Relaxed crystal structures

CdSe (P63mc), relaxed in HSEsol:
{"group": "P6_3mc", "cell": {"a": 4.296, "c": 6.999}, "sites": [["Cd", "2b", "1/3", "2/3", 0], ["Se", "2b", "1/3", "2/3", 0.376]]}

CdZnS2 (I-42d), relaxed in HSEsol:
{"group": "I-42d", "cell": {"a": 5.612, "c": 11.06}, "sites": [["Cd", "4a", 0, 0, 0], ["Zn", "4b", 0, 0, 0.5], ["S", "8d", 0.278, 0.25, 0.125]]}

AgCd2GaS4 (I-4), relaxed in HSEsol:
{"group": "I-4", "cell": {"a": 5.644, "c": 11.424}, "sites": [["Cd", "2a", 0, 0, 0], ["Cd", "2c", 0, 0.5, 0.25], ["Ag", "2b", 0, 0, 0.5], ["Ga", "2d", 0, 0.5, 0.75], ["S", "8g", 0.2687, 0.2306, 0.1329]]}

NaCd2AlS4 (I-4), relaxed in HSEsol:
{"group": "I-4", "cell": {"a": 5.667, "c": 11.722}, "sites": [["Cd", "2a", 0, 0, 0], ["Cd", "2c", 0, 0.5, 0.25], ["Na", "2b", 0, 0, 0.5], ["Al", "2d", 0, 0.5, 0.75], ["S", "8g", 0.2612, 0.2188, 0.1379]]}

BaCdS2 (I-42d), relaxed in HSEsol:
{"group": "I-42d", "cell": {"a": 7.29, "c": 8.167}, "sites": [["Cd", "4a", 0, 0, 0], ["Ba", "4b", 0, 0, 0.5], ["S", "8d", 0.1922, 0.25, 0.125]]}

CaCdS2 (P3m1), relaxed in HSEsol:
{"group": "P3m1", "cell": {"a": 4.066, "c": 6.701}, "sites": [["Ca", "1a", 0, 0, 0], ["S", "1b", "1/3", "2/3", 0.1916], ["Cd", "1b", "1/3", "2/3", 0.55], ["S", "1c", "2/3", "1/3", 0.7215]]}

LiCd2AlS4 (Pm), relaxed in HSEsol:
{"group": "Pm", "cell": {"a": 6.895, "b": 3.891, "c": 6.511, "beta": 89.95}, "sites": [["Li", "1a", 0.993, 0, 0.008], ["Cd", "1b", 0.5209, 0.5, 0.9986], ["Cd", "1a", 0.3315, 0, 0.5364], ["Al", "1b", 0.8345, 0.5, 0.5288], ["S", "1a", 0.98, 0, 0.3961], ["S", "1b", 0.5305, 0.5, 0.3969], ["S", "1a", 0.319, 0, 0.9123], ["S", "1b", 0.8549, 0.5, 0.8646]]}

LiCd2AlS4 (P-3m1), relaxed in HSEsol:
{"group": "P-3m1", "cell": {"a": 3.732, "c": 12.965}, "sites": [["Al", "1a", 0, 0, 0], ["Li", "1b", 0, 0, 0.5], ["S", "2d", "1/3", "2/3", 0.0937], ["Cd", "2d", "1/3", "2/3", 0.286], ["S", "2d", "1/3", "2/3", 0.6185]]}
